Relaxed surfaces of NaSnPb3V3O12 (P-3)

Miller indices refer to the conventional cell with roughly a = 10.1 Å, c = 7.3 Å. A slab's termination, or an adsorbate's site, needn't be the most stable one. Unless it was free, the lattice is the bulk crystal's, which may come from another functional.

A (0001) slab (4 Na, 48 O, 12 Pb, 4 Sn and 12 V atoms), relaxed in r2SCAN:
80
Lattice="10.1009 0 0 -5.0504 8.7476 0 0 0 28.542" pbc="T T F"
Sn 0 5.832 7.449
O 3.281 0.775 7.551
O 7.789 2.453 7.551
O 4.081 5.519 7.551
O -0.583 4.287 8.752
O 1.629 6.099 8.752
O -1.046 7.109 8.752
V 3.897 0.117 8.905
V 8.051 3.317 8.905
V 3.203 5.314 8.905
Pb 7.512 0.154 8.953
Pb 1.428 2.165 8.953
Pb 6.211 6.429 8.953
O 5.433 0.82 9.285
O 3.044 3.633 9.285
O 6.674 4.295 9.285
O 2.7 0.576 10.103
O 8.252 2.051 10.103
O 4.199 6.121 10.103
Na 5.05 2.916 10.477
Na 0 5.832 10.73
O 0.888 2.668 11.2
O -3.184 6.645 11.2
O 2.296 8.183 11.2
O -1.603 4.405 11.987
O 2.037 5.157 11.987
O -0.434 7.934 11.987
O 6.069 1.632 12.433
Pb -1.234 2.24 12.372
O 3.429 2.676 12.433
V 1.898 3.476 12.35
O 5.653 4.44 12.433
V -2.989 5.366 12.35
Pb 3.728 6.559 12.372
Pb -2.494 8.696 12.372
V 1.091 8.653 12.35
O 1.089 3.308 13.809
O -2.73 6.15 13.809
O 1.641 8.037 13.809
Sn 5.05 2.916 13.873
O 3.41 0.711 14.733
O 7.781 2.598 14.733
O 3.961 5.439 14.733
Sn 0 5.832 14.669
O -0.603 4.308 16.109
O 1.621 6.072 16.109
O -1.018 7.116 16.109
V 3.959 0.095 16.192
Pb 7.544 0.051 16.17
Pb 1.323 2.189 16.17
V 8.039 3.381 16.192
V 3.153 5.272 16.192
Pb 6.284 6.508 16.17
O 5.484 0.814 16.555
O 3.013 3.591 16.555
O 6.654 4.343 16.555
O 2.754 0.565 17.342
O 8.235 2.103 17.342
O 4.162 6.08 17.342
Na 5.05 2.916 17.812
Na 0 5.832 18.065
O 0.852 2.626 18.439
O -3.202 6.697 18.439
O 2.35 8.172 18.439
O -1.624 4.453 19.257
O 2.006 5.115 19.257
O -0.382 7.928 19.257
Pb -1.161 2.319 19.589
V 1.848 3.433 19.637
V -3.001 5.431 19.637
Pb 3.623 6.583 19.589
Pb -2.462 8.593 19.589
V 1.153 8.631 19.637
O 6.096 1.638 19.79
O 3.421 2.649 19.79
O 5.634 4.46 19.79
O 0.969 3.229 20.991
O -2.739 6.294 20.991
O 1.77 7.972 20.991
Sn 5.05 2.916 21.093

A (0001) slab (4 Na, 48 O, 12 Pb, 4 Sn and 12 V atoms), relaxed in r2SCAN:
80
Lattice="10.1009 0 0 -5.0504 8.7476 0 0 0 29.1022" pbc="T T F"
O 0.847 2.923 7.721
O -2.943 6.553 7.721
O 2.096 8.02 7.721
Na 0 5.832 7.835
O -1.634 4.416 8.869
O 2.043 5.124 8.869
O -0.409 7.954 8.869
O 6.257 1.626 8.995
O 3.33 2.515 8.995
V 1.831 3.4 8.962
O 5.564 4.606 8.995
V -3.021 5.462 8.962
V 1.19 8.633 8.962
Pb -1.156 2.289 9.173
Pb 3.646 6.602 9.173
Pb -2.49 8.604 9.173
Sn 5.05 2.916 10.203
O 0.886 3.014 10.368
O -2.884 6.473 10.368
O 1.998 8.008 10.368
O 3.161 0.607 11.382
O 7.994 2.434 11.382
O 3.996 5.706 11.382
Sn 0 5.832 11.411
Pb 7.542 0.046 12.741
Pb 1.319 2.193 12.741
Pb 6.29 6.508 12.741
V 3.902 0.079 12.81
V 8.082 3.34 12.81
O -0.55 4.274 12.809
V 3.168 5.33 12.81
O 1.624 6.134 12.809
O -1.074 7.087 12.809
O 5.457 0.792 12.99
O 3.008 3.626 12.99
O 6.687 4.33 12.99
O 2.852 0.633 14.028
O 8.126 2.153 14.028
O 4.173 5.961 14.028
Na 5.05 2.916 14.305
Na 0 5.832 14.798
O 0.877 2.786 15.074
O -3.076 6.595 15.074
O 2.199 8.114 15.074
O -1.636 4.418 16.112
O 2.043 5.122 16.112
O -0.406 7.956 16.112
O 6.124 1.66 16.293
O 3.426 2.614 16.293
V 1.883 3.418 16.292
O 5.601 4.474 16.293
V -3.032 5.408 16.292
V 1.149 8.669 16.292
Pb -1.24 2.239 16.362
Pb 3.731 6.554 16.362
Pb -2.491 8.702 16.362
Sn 5.05 2.916 17.692
O 1.055 3.041 17.72
O -2.944 6.314 17.72
O 1.889 8.14 17.72
O 3.053 0.739 18.734
O 7.934 2.274 18.734
O 4.164 5.734 18.734
Sn 0 5.832 18.9
Pb 7.541 0.144 19.93
Pb 1.404 2.145 19.93
Pb 6.206 6.459 19.93
V 3.86 0.115 20.14
V 8.071 3.286 20.14
O -0.513 4.142 20.108
V 3.22 5.347 20.14
O 1.72 6.232 20.108
O -1.207 7.121 20.108
O 5.459 0.793 20.233
O 3.008 3.623 20.233
O 6.684 4.331 20.233
Na 5.05 2.916 21.268
O 2.955 0.728 21.381
O 7.993 2.195 21.381
O 4.204 5.825 21.381

A (11-20) slab (6 Na, 72 O, 18 Pb, 6 Sn and 18 V atoms), relaxed in r2SCAN:
120
Lattice="7.2654 0 0 0 17.4952 0 0 0 29.9713" pbc="T T F"
O 3.482 0.261 7.379
Sn 3.277 14.612 7.673
Na 0.244 3.095 8.038
O 2.103 12.967 8.118
O 0.791 0.951 8.213
O 0.523 5.488 8.307
V 2.183 0.067 8.467
O 1.795 15.843 8.505
O 3.288 5.674 8.631
Pb 5.668 6.4 8.776
Pb 5.2 0.36 8.96
Pb 5.595 10.806 8.953
O 5.423 2.623 9.092
O 6.028 12.969 9.113
O 0.641 10.762 9.245
V 1.861 5.229 9.356
V 1.834 11.985 9.489
O 1.841 3.54 9.69
O 4.046 14.76 9.684
O 3.255 11.123 9.835
O 2.967 0.436 9.987
Pb 1.808 8.684 10.001
O 6.64 8.081 10.175
V 5.539 14.1 10.274
O 5.819 5.059 10.547
O 6.644 15.366 10.491
V 5.513 3.364 10.651
O 1.718 6.149 10.853
O 4.055 8.12 10.948
O 1.447 12.948 10.867
Pb 1.639 15.189 11.064
O 5.573 10.427 11.327
Pb 1.966 2.175 11.406
V 5.567 8.66 11.394
O 6.734 2.602 11.546
O 4.131 3.073 11.611
O 5.322 13.305 11.802
O 1.363 9.524 12.042
Na 7.145 5.801 12.463
Sn 3.192 5.867 12.474
Na 0.152 11.648 12.484
Sn 4.013 11.7 12.475
O 5.946 8.004 12.925
O 1.795 4.308 13.093
O 0.611 14.781 13.307
O 1.777 7.114 13.525
V 1.725 8.848 13.582
O 3.229 14.113 13.638
Pb 5.534 2.199 13.713
Pb 5.571 15.278 13.712
O 5.888 4.382 14.031
O 5.504 11.455 14.049
O 3.197 9.434 14.123
O 0.612 2.111 14.416
V 1.728 13.994 14.371
O 1.34 12.324 14.517
V 1.749 3.394 14.572
O 3.229 2.633 14.803
O 0.58 9.354 14.778
Pb 1.692 0.011 14.97
Pb 5.573 8.736 15.001
O 4.036 6.115 15.168
O 6.686 16.889 15.194
V 5.517 5.354 15.399
O 5.926 13.919 15.454
O 6.654 6.636 15.555
V 5.537 12.249 15.601
O 4.068 16.809 15.849
O 1.378 4.366 15.94
O 1.761 14.788 15.922
Pb 1.732 6.549 16.259
Pb 1.695 10.965 16.259
O 4.037 12.13 16.333
O 5.488 1.633 16.446
V 5.54 17.395 16.389
O 6.654 11.462 16.664
O 5.47 4.439 16.878
O 1.319 0.743 17.047
Na 0.12 2.947 17.508
Sn 4.074 2.881 17.498
Sn 3.253 14.543 17.497
Na 7.114 14.595 17.488
O 5.902 16.718 17.929
O 1.943 12.938 18.169
O 3.134 5.674 18.36
O 0.531 6.145 18.425
V 1.698 0.087 18.577
Pb 5.3 6.573 18.565
O 1.693 15.815 18.644
Pb 5.627 11.054 18.908
O 3.211 0.628 19.024
O 5.547 2.599 19.118
O 5.819 13.295 19.104
V 1.753 5.383 19.321
O 1.446 3.689 19.425
O 0.621 10.876 19.481
V 1.726 12.143 19.697
O 0.626 0.667 19.796
Pb 5.458 0.064 19.971
O 4.298 8.311 19.984
O 4.011 15.119 20.136
O 5.425 5.208 20.281
O 3.219 11.482 20.287
V 5.431 14.258 20.482
V 5.405 3.518 20.616
O 6.624 15.481 20.726
O 1.842 6.124 20.879
O 1.238 13.274 20.858
Pb 2.065 8.387 21.011
Pb 1.671 15.437 21.018
Pb 1.598 2.347 21.195
O 3.977 3.074 21.341
V 5.083 8.681 21.504
O 5.47 10.399 21.466
O 6.742 3.26 21.664
O 6.474 7.796 21.758
Na 7.021 5.652 21.933
O 5.162 13.276 21.853
Sn 3.989 11.631 22.298
O 3.784 8.487 22.593

A (2-1-11) slab (6 Na, 72 O, 18 Pb, 6 Sn and 18 V atoms), relaxed in r2SCAN:
120
Lattice="12.4424 0 0 0.1424 12.4416 0 0 0 27.137" pbc="T T F"
Pb 1.035 4.088 7.587
Pb 4.397 0.81 7.829
O 6.655 10.409 7.815
Na 8.13 12.19 7.823
O 11.82 5.434 7.896
O 9.862 10.728 8.04
O 1.654 0.568 8.119
O 9.083 5.805 8.095
O 6.446 1.682 8.489
Pb 8.718 8.805 8.789
V 10.484 5.801 8.914
O 1.819 7.946 9.032
O 2.353 5.145 9.051
V 5.784 10.327 9.24
O 3.354 2.186 9.306
O 4.724 9.019 9.307
Sn 1.971 10.013 9.321
O 12.302 9.99 9.276
O 0.518 2.768 9.417
V 10.863 10.888 9.436
V 1.731 1.497 9.462
O 4.885 11.806 9.465
Sn 10.36 2.426 9.625
O 10.508 7.41 9.622
O 11.02 0.001 9.974
V 2.016 6.576 9.998
V 7.047 1.603 10.089
O 7.832 0.084 10.178
O 10.421 4.579 10.206
O 8.244 2.803 10.362
Pb 4.209 4.152 10.421
O 6.942 9.864 10.509
O 9.908 9.997 10.617
O 1.678 0.499 10.872
O 0.613 6.353 10.954
O 3.349 6.706 11.053
O 5.793 1.785 11.252
O 1.522 9.616 11.431
Na 0.085 4.128 11.536
Pb 11.64 8.108 11.459
Pb 5.326 8.17 11.499
Pb 8.418 5.11 11.586
Na 4.181 12.431 11.569
O 10.892 2.237 11.69
O 2.55 3.639 11.831
Pb 8.274 11.157 11.937
O 4.123 10.004 12.121
Pb 0.075 0.165 12.357
O 5.629 4.483 12.539
O 10.146 6.439 12.63
V 2.552 9.895 12.776
O 8.648 1.026 12.923
V 9.791 2.238 13.069
O 6.113 12.103 13.237
O 3.854 1.574 13.307
V 2.563 2.721 13.284
O 8.951 3.723 13.263
Sn 6.016 1.874 13.44
O 1.049 1.922 13.49
O 2.025 11.357 13.479
O 7.293 6.325 13.647
Sn 2.326 6.374 13.696
O 6.459 9.332 13.658
O 4.489 6.673 13.83
O 11.834 4.525 13.874
V 5.78 5.527 13.853
O 2.372 8.586 13.9
V 10.994 6.01 14.068
O 12.137 7.221 14.213
V 5.933 10.794 14.361
O 10.639 1.809 14.506
O 2.714 3.765 14.598
Pb 8.267 8.083 14.78
O 4.362 10.686 15.016
Pb 0.211 9.532 15.2
O 5.793 4.609 15.306
O 9.893 6.01 15.447
Pb 3.017 0.078 15.638
Pb 12.367 3.137 15.551
Na 8.257 4.12 15.601
Na 4.304 8.258 15.568
Pb 9.145 0.14 15.678
O 6.963 11.073 15.706
O 2.549 6.462 15.885
O 4.993 1.542 16.084
O 7.729 1.895 16.183
O 6.665 7.748 16.265
O 11.019 10.692 16.52
O 1.543 10.825 16.628
Pb 4.133 4.096 16.716
O 0.098 5.444 16.775
O 10.363 3.668 16.931
V 1.295 6.644 17.048
O 0.511 8.164 16.959
V 6.326 1.671 17.139
O 9.764 8.246 17.163
O 10.277 0.838 17.515
Sn 10.425 5.821 17.512
O 7.824 5.479 17.72
V 6.612 6.75 17.675
O 3.6 8.883 17.672
V 10.064 9.801 17.701
O 4.988 6.062 17.831
Sn 6.513 10.676 17.816
O 3.76 11.67 17.83
V 2.701 10.362 17.897
O 8.626 10.699 17.861
O 6.523 0.301 18.105
O 5.989 3.103 18.086
V 10.301 2.447 18.223
Pb 12.209 11.885 18.348
O 1.896 6.565 18.648
O 11.702 2.442 19.042
O 6.688 7.68 19.018
O 11.066 9.961 19.097
O 8.965 2.813 19.241
Pb 3.945 7.438 19.308
Na 0.355 8.499 19.314
O 1.83 10.28 19.322
Pb 7.307 4.159 19.55

A (11-21) slab (6 Na, 72 O, 18 Pb, 6 Sn and 18 V atoms), relaxed in r2SCAN with the first 48 atoms held:
120
Lattice="12.4424 0 0 0.1424 12.4416 0 0 0 27.3698" pbc="T T F"
Sn 10.7 6.478 11.381
O 7.194 0.921 11.646
Pb 5.324 2.127 11.557
O 9.491 3.273 11.577
Pb 2.213 5.299 11.582
Pb 2.172 11.337 11.641
Pb 11.361 2.067 11.666
Sn 6.128 10.158 11.842
O 12.019 8.144 11.89
O 4.604 5.386 12.139
O 9.86 0.391 12.464
O 7.481 6.268 12.55
Pb 10.53 10.435 12.557
O 12.441 4.637 12.768
O 2.131 7.17 12.787
V 8.224 0.576 12.984
V 0.802 8.216 13.117
O 4.446 10.652 13.148
O 9.312 8.235 13.206
O 1.338 9.845 13.308
O 6.603 8.833 13.514
Na 8.415 4.219 13.614
V 7.815 7.594 13.6
O 7.948 11.525 13.62
O 4.636 0.916 13.749
V 4.77 4.848 13.77
Na 4.17 8.223 13.756
O 5.982 3.608 13.856
O 11.247 2.596 14.062
O 8.139 1.789 14.222
O 3.273 4.206 14.164
V 11.783 4.226 14.253
V 4.361 11.865 14.386
O 10.454 5.272 14.583
O 0.144 7.805 14.602
Pb 2.055 2.006 14.812
O 5.104 6.173 14.819
O 2.725 12.051 14.906
O 7.981 7.056 15.231
Sn 6.457 2.284 15.528
O 0.566 4.298 15.48
Pb 10.413 1.104 15.729
Pb 1.224 10.375 15.704
O 5.391 11.52 15.724
Pb 10.372 7.143 15.788
O 3.094 9.169 15.793
Pb 7.261 10.315 15.813
Sn 1.885 5.964 15.989
O 11.646 5.349 7.555
Pb 6.407 9.483 7.738
Pb 9.692 6.342 7.751
Sn 10.364 2.012 7.931
O 3.675 11.844 7.877
Pb 2.475 1.499 8.035
O 9.087 9.83 7.989
O 12.315 10.671 8.336
O 1.484 4.037 8.648
O 4.471 8.878 8.709
O 6.403 11.535 8.651
V 12.404 4.602 8.911
O 8.615 2.301 9.058
V 4.823 12.156 9.06
O 10.653 0.438 9.243
O 4.497 1.451 9.277
O 11.401 3.206 9.313
O 1.071 0.442 9.427
V 12.235 11.862 9.434
O 8.938 5.073 9.458
O 10.294 7.742 9.498
V 9.091 9.102 9.453
O 7.492 8.459 9.56
Na 0.241 8.743 9.652
Na 8.435 12.332 9.707
O 3.131 6.83 9.97
V 3.654 8.416 10.121
V 8.49 3.587 10.203
O 12.397 5.76 10.217
O 2.295 9.424 10.501
O 4.411 11.471 10.555
O 6.882 3.771 10.719
Pb 6.18 6.247 10.689
O 9.349 10.276 10.681
O 12.222 11.136 11.008
O 4.885 8.418 11.388
O 7.7 4.024 15.982
O 0.363 1.305 16.362
O 3.236 2.166 16.689
Pb 6.404 6.195 16.681
O 5.703 8.671 16.651
O 8.174 0.971 16.815
O 10.29 3.017 16.869
V 8.931 4.026 17.249
O 0.188 6.682 17.153
V 4.095 8.855 17.167
O 9.454 5.612 17.399
Na 4.15 0.109 17.663
Na 12.344 3.699 17.718
O 5.093 3.983 17.81
V 0.35 0.58 17.935
V 3.494 3.34 17.917
O 2.291 4.7 17.871
O 3.647 7.369 17.912
O 11.514 12 17.943
O 1.184 9.235 18.057
O 8.087 10.991 18.093
O 1.932 12.003 18.127
V 7.762 0.285 18.31
O 3.969 10.141 18.312
V 0.181 7.84 18.459
O 6.182 0.907 18.718
O 8.114 3.564 18.661
O 11.1 8.405 18.722
O 0.27 1.771 19.034
Pb 10.11 10.943 19.335
O 3.497 2.612 19.38
Sn 2.22 10.43 19.439
O 8.91 0.597 19.493
Pb 6.178 2.959 19.632
Pb 2.893 6.1 19.618
O 0.939 7.092 19.814
